Relaxed structures from a DFT study of SiClCH2CHCH2 adsorbed on Co/Si-terminated CoSi(100)

They can include metastable forms and reference structures, such as a clean host or a free molecule. Learned potentials proposed many of the starting structures, and made any amorphous part.

A slab (C3ClCo48H5Si49), relaxed in rev-vdW-DF2 with the first 48 atoms held:
106
Lattice="12.4992 0 0 -3.1248 9.3744 0 0 0 25" pbc="T T F"
Co 0 2.219 6
Co 6.25 2.219 6
Co 3.125 5.344 6
Co 9.374 5.344 6
Co 0 8.469 6
Co 6.25 8.469 6
Si 0.983 0 6.055
Si 7.232 0 6.055
Si 4.107 3.125 6.055
Si 10.357 3.125 6.055
Si 0.983 6.25 6.055
Si 7.232 6.25 6.055
Si 4.687 0.58 6.874
Si 10.937 0.58 6.874
Co 2.468 1.562 6.929
Co 8.718 1.562 6.929
Si 1.562 3.704 6.874
Si 7.812 3.704 6.874
Co -0.657 4.687 6.929
Co 5.593 4.687 6.929
Si -1.562 6.829 6.874
Si 4.687 6.829 6.874
Co 2.468 7.812 6.929
Co 8.718 7.812 6.929
Co 4.687 2.468 8.21
Co 10.937 2.468 8.21
Co 1.562 5.593 8.21
Co 7.812 5.593 8.21
Co -1.562 8.718 8.21
Co 4.687 8.718 8.21
Si 0.58 1.562 8.264
Si 6.829 1.562 8.264
Si 3.704 4.687 8.264
Si 9.954 4.687 8.264
Si 0.58 7.812 8.264
Si 6.829 7.812 8.264
Co 5.344 0 9.139
Co 11.594 0 9.139
Si 3.125 0.983 9.084
Si 9.374 0.983 9.084
Co 2.219 3.125 9.139
Co 8.469 3.125 9.139
Si 0 4.107 9.084
Si 6.25 4.107 9.084
Co -0.906 6.25 9.139
Co 5.344 6.25 9.139
Si 3.125 7.232 9.084
Si 9.374 7.232 9.084
Co 0.018 2.207 10.424
Co 6.261 2.231 10.428
Co 3.135 5.34 10.429
Co 9.388 5.334 10.421
Co 0.009 8.466 10.42
Co 6.262 8.474 10.431
Si 7.232 0.014 10.48
Si 4.109 3.128 10.494
Si 10.358 3.127 10.489
Si 0.977 6.245 10.487
Si 7.24 6.246 10.485
Si -2.132 9.368 10.499
Si 4.703 0.569 11.315
Si 10.967 0.56 11.287
Co 2.503 1.524 11.331
Co 8.714 1.563 11.342
Si 1.568 3.672 11.305
Si 7.839 3.7 11.329
Co -0.648 4.651 11.311
Co 5.589 4.707 11.331
Si -1.553 6.806 11.304
Si 4.691 6.829 11.309
Co 2.472 7.805 11.303
Co 8.752 7.77 11.302
Co 4.721 2.496 12.622
Co 10.986 2.468 12.593
Co 1.577 5.577 12.595
Co 7.851 5.588 12.611
Co -1.499 8.726 12.623
Co 4.769 8.737 12.624
Si 6.823 1.602 12.788
Si 3.723 4.655 12.845
Si 6.887 7.75 12.806
Si 0.613 1.531 12.853
Si 9.971 4.624 12.905
Si 0.611 7.799 12.87
Si 9.514 0.88 13.413
Co 2.213 3.049 13.423
Si 6.287 4.117 13.447
Co -0.917 6.183 13.4
Si 3.105 7.117 13.388
Co 8.48 9.292 13.388
Si 3.26 0.925 13.507
Si 0.077 4.049 13.474
Co 5.274 6.242 13.534
Si 9.48 7.165 13.471
Co 2.315 9.28 13.485
Co 8.46 2.971 13.588
Si 4.148 9.042 14.816
C 7.824 2.395 15.587
C 8.846 3.364 15.576
H 6.795 2.752 15.705
Cl 5.11 7.177 15.75
H 9.866 3.072 15.843
H 8.596 4.411 15.759
C 8.008 0.968 16.039
H 9.071 0.729 16.213
H 7.479 0.815 16.999

A slab (C3ClCo48H5Si49), relaxed in rev-vdW-DF2 with the first 48 atoms held:
106
Lattice="12.4992 0 0 -3.1248 9.3744 0 0 0 25" pbc="T T F"
Co 0 2.219 6
Co 6.25 2.219 6
Co 3.125 5.344 6
Co 9.374 5.344 6
Co 0 8.469 6
Co 6.25 8.469 6
Si 0.983 0 6.055
Si 7.232 0 6.055
Si 4.107 3.125 6.055
Si 10.357 3.125 6.055
Si 0.983 6.25 6.055
Si 7.232 6.25 6.055
Si 4.687 0.58 6.874
Si 10.937 0.58 6.874
Co 2.468 1.562 6.929
Co 8.718 1.562 6.929
Si 1.562 3.704 6.874
Si 7.812 3.704 6.874
Co -0.657 4.687 6.929
Co 5.593 4.687 6.929
Si -1.562 6.829 6.874
Si 4.687 6.829 6.874
Co 2.468 7.812 6.929
Co 8.718 7.812 6.929
Co 4.687 2.468 8.21
Co 10.937 2.468 8.21
Co 1.562 5.593 8.21
Co 7.812 5.593 8.21
Co -1.562 8.718 8.21
Co 4.687 8.718 8.21
Si 0.58 1.562 8.264
Si 6.829 1.562 8.264
Si 3.704 4.687 8.264
Si 9.954 4.687 8.264
Si 0.58 7.812 8.264
Si 6.829 7.812 8.264
Co 5.344 0 9.139
Co 11.594 0 9.139
Si 3.125 0.983 9.084
Si 9.374 0.983 9.084
Co 2.219 3.125 9.139
Co 8.469 3.125 9.139
Si 0 4.107 9.084
Si 6.25 4.107 9.084
Co -0.906 6.25 9.139
Co 5.344 6.25 9.139
Si 3.125 7.232 9.084
Si 9.374 7.232 9.084
Co 0.019 2.215 10.425
Co 6.269 2.213 10.43
Co 3.137 5.334 10.424
Co 9.376 5.348 10.435
Co 0.012 8.474 10.426
Co 6.266 8.468 10.419
Si 4.116 3.129 10.49
Si 10.358 3.136 10.465
Si 0.984 6.249 10.483
Si 7.231 6.252 10.506
Si -2.136 9.37 10.489
Si 4.111 9.368 10.491
Si 4.713 0.562 11.293
Si 10.959 0.584 11.282
Co 2.497 1.56 11.329
Co 8.741 1.554 11.315
Si 1.588 3.69 11.327
Si 7.829 3.684 11.343
Co 5.614 4.647 11.318
Co -0.652 4.673 11.284
Si -1.577 6.826 11.31
Si 4.694 6.792 11.305
Co 2.484 7.772 11.312
Co 8.711 7.824 11.35
Co 4.743 2.477 12.608
Co 11.017 2.496 12.614
Co 1.594 5.596 12.596
Co 7.848 5.606 12.631
Co -1.535 8.725 12.616
Co 4.714 8.694 12.597
Si 0.661 1.514 12.766
Si 9.959 4.69 12.809
Si 0.604 7.772 12.839
Si 6.853 1.539 12.854
Si 3.713 4.633 12.894
Si 6.88 7.759 12.898
Si 9.399 0.82 13.367
Si 3.25 0.896 13.434
Si 0.043 4.114 13.412
Co -0.951 6.213 13.419
Co 5.33 6.171 13.412
Co 2.222 9.3 13.395
Co 11.561 0.05 13.499
Co 8.524 2.979 13.507
Si 6.35 4.059 13.485
Si 3.214 7.152 13.474
Si 9.432 7.244 13.541
Co 2.197 2.994 13.582
Si 11.34 1.906 14.803
C 1.595 2.404 15.607
C 2.527 3.457 15.564
H 1.976 1.389 15.765
Cl 9.488 2.741 15.778
H 3.582 3.248 15.756
H 2.201 4.473 15.803
C 0.162 2.576 16.038
H -0.074 3.635 16.24
H -0.007 2.023 16.979

A slab (C3ClCo48H5Si49), relaxed in rev-vdW-DF2 with the first 48 atoms held:
106
Lattice="12.4992 0 0 -3.1248 9.3744 0 0 0 25" pbc="T T F"
Co 0 2.219 6
Co 6.25 2.219 6
Co 3.125 5.344 6
Co 9.374 5.344 6
Co 0 8.469 6
Co 6.25 8.469 6
Si 0.983 0 6.055
Si 7.232 0 6.055
Si 4.107 3.125 6.055
Si 10.357 3.125 6.055
Si 0.983 6.25 6.055
Si 7.232 6.25 6.055
Si 4.687 0.58 6.874
Si 10.937 0.58 6.874
Co 2.468 1.562 6.929
Co 8.718 1.562 6.929
Si 1.562 3.704 6.874
Si 7.812 3.704 6.874
Co -0.657 4.687 6.929
Co 5.593 4.687 6.929
Si -1.562 6.829 6.874
Si 4.687 6.829 6.874
Co 2.468 7.812 6.929
Co 8.718 7.812 6.929
Co 4.687 2.468 8.21
Co 10.937 2.468 8.21
Co 1.562 5.593 8.21
Co 7.812 5.593 8.21
Co -1.562 8.718 8.21
Co 4.687 8.718 8.21
Si 0.58 1.562 8.264
Si 6.829 1.562 8.264
Si 3.704 4.687 8.264
Si 9.954 4.687 8.264
Si 0.58 7.812 8.264
Si 6.829 7.812 8.264
Co 5.344 0 9.139
Co 11.594 0 9.139
Si 3.125 0.983 9.084
Si 9.374 0.983 9.084
Co 2.219 3.125 9.139
Co 8.469 3.125 9.139
Si 0 4.107 9.084
Si 6.25 4.107 9.084
Co -0.906 6.25 9.139
Co 5.344 6.25 9.139
Si 3.125 7.232 9.084
Si 9.374 7.232 9.084
Co 0.014 2.231 10.423
Co 6.267 2.215 10.417
Co 3.13 5.337 10.429
Co 9.391 5.338 10.433
Co 0.011 8.472 10.426
Co 6.258 8.46 10.42
Si 0.982 0.01 10.48
Si 4.111 3.133 10.489
Si 10.357 3.133 10.497
Si 0.986 6.245 10.484
Si 7.232 6.244 10.491
Si 4.112 9.37 10.492
Si 4.716 0.576 11.274
Si 10.937 0.556 11.294
Co 8.733 1.536 11.312
Co 2.464 1.579 11.335
Si 1.58 3.697 11.332
Si 7.817 3.689 11.306
Co 5.615 4.657 11.31
Si -1.56 6.823 11.316
Si 4.691 6.811 11.307
Co 2.498 7.773 11.313
Co 8.73 7.783 11.3
Co -0.639 4.692 11.375
Co 10.954 2.446 12.601
Co 4.744 2.47 12.592
Co 7.858 5.613 12.61
Co -1.54 8.743 12.591
Co 4.731 8.733 12.607
Co 1.642 5.586 12.654
Si 0.597 7.823 12.726
Si 0.613 1.512 12.836
Si 9.972 4.686 12.85
Si 6.854 7.797 12.848
Si 6.861 1.541 12.858
Si 3.763 4.634 12.87
Si 3.229 0.904 13.41
Co 8.459 3.073 13.409
Co 5.336 6.19 13.406
Co 2.201 9.317 13.383
Co 8.455 9.317 13.409
Si 9.453 0.927 13.48
Si -0.031 3.908 13.466
Si 6.344 4.072 13.483
Co -0.89 6.241 13.527
Si 3.229 7.193 13.503
Si 9.433 7.212 13.463
Co 2.239 3.029 13.596
Si 1.05 5.495 14.783
C 2.039 2.273 15.556
C 2.72 3.502 15.611
H 3.813 3.474 15.66
H 2.586 1.347 15.767
H 0.982 2.224 15.84
Cl -0.293 6.909 15.81
C 2.067 4.743 16.174
H 2.816 5.487 16.487
H 1.428 4.525 17.045

A slab (C3ClCo48H5Si49), relaxed in rev-vdW-DF2 with the first 48 atoms held:
106
Lattice="12.4992 0 0 -3.1248 9.3744 0 0 0 25" pbc="T T F"
Co 0 2.219 6
Co 6.25 2.219 6
Co 3.125 5.344 6
Co 9.374 5.344 6
Co 0 8.469 6
Co 6.25 8.469 6
Si 0.983 0 6.055
Si 7.232 0 6.055
Si 4.107 3.125 6.055
Si 10.357 3.125 6.055
Si 0.983 6.25 6.055
Si 7.232 6.25 6.055
Si 4.687 0.58 6.874
Si 10.937 0.58 6.874
Co 2.468 1.562 6.929
Co 8.718 1.562 6.929
Si 1.562 3.704 6.874
Si 7.812 3.704 6.874
Co -0.657 4.687 6.929
Co 5.593 4.687 6.929
Si -1.562 6.829 6.874
Si 4.687 6.829 6.874
Co 2.468 7.812 6.929
Co 8.718 7.812 6.929
Co 4.687 2.468 8.21
Co 10.937 2.468 8.21
Co 1.562 5.593 8.21
Co 7.812 5.593 8.21
Co -1.562 8.718 8.21
Co 4.687 8.718 8.21
Si 0.58 1.562 8.264
Si 6.829 1.562 8.264
Si 3.704 4.687 8.264
Si 9.954 4.687 8.264
Si 0.58 7.812 8.264
Si 6.829 7.812 8.264
Co 5.344 0 9.139
Co 11.594 0 9.139
Si 3.125 0.983 9.084
Si 9.374 0.983 9.084
Co 2.219 3.125 9.139
Co 8.469 3.125 9.139
Si 0 4.107 9.084
Si 6.25 4.107 9.084
Co -0.906 6.25 9.139
Co 5.344 6.25 9.139
Si 3.125 7.232 9.084
Si 9.374 7.232 9.084
Co 0.012 2.207 10.421
Co 6.263 2.216 10.431
Co 3.13 5.339 10.42
Co 9.383 5.35 10.437
Co 0.018 8.458 10.421
Co 6.258 8.478 10.43
Si 0.984 0 10.485
Si 7.232 0.006 10.497
Si 4.103 3.118 10.485
Si 10.363 3.121 10.489
Si 0.989 6.244 10.498
Si 7.233 6.261 10.483
Si 4.695 0.548 11.305
Si 10.956 0.577 11.321
Co 2.481 1.526 11.307
Co 8.717 1.58 11.34
Si 1.569 3.684 11.302
Si 7.818 3.708 11.316
Co -0.624 4.647 11.301
Co 5.6 4.674 11.301
Si -1.534 6.813 11.286
Si 4.696 6.819 11.308
Co 2.498 7.774 11.327
Co 8.716 7.817 11.347
Co 4.702 2.454 12.597
Co 10.979 2.455 12.616
Co 1.618 5.603 12.621
Co 7.894 5.627 12.643
Co -1.514 8.724 12.589
Co 4.717 8.746 12.624
Si 10.017 4.626 12.811
Si 6.815 7.852 12.758
Si 0.598 1.504 12.854
Si 6.853 1.532 12.857
Si 3.724 4.667 12.852
Si 0.61 7.785 12.854
Co 2.201 3.055 13.4
Si 6.231 3.991 13.393
Co -0.906 6.18 13.387
Si 9.504 7.152 13.429
Co 2.214 9.3 13.421
Si 3.201 0.921 13.473
Si 9.421 0.985 13.475
Co 8.408 3.121 13.539
Si 0.098 4.049 13.472
Co 5.415 6.149 13.461
Si 3.252 7.171 13.501
Co 8.438 9.26 13.595
Si 7.229 5.913 14.814
C 11.624 0.353 15.578
C 8.7 8.323 15.559
H -0.013 1.01 15.732
H 9.735 7.995 15.726
Cl 8.267 4.114 15.76
H 10.688 0.743 15.989
C 7.666 7.336 16.043
H 6.705 7.846 16.227
H 7.995 6.879 16.992
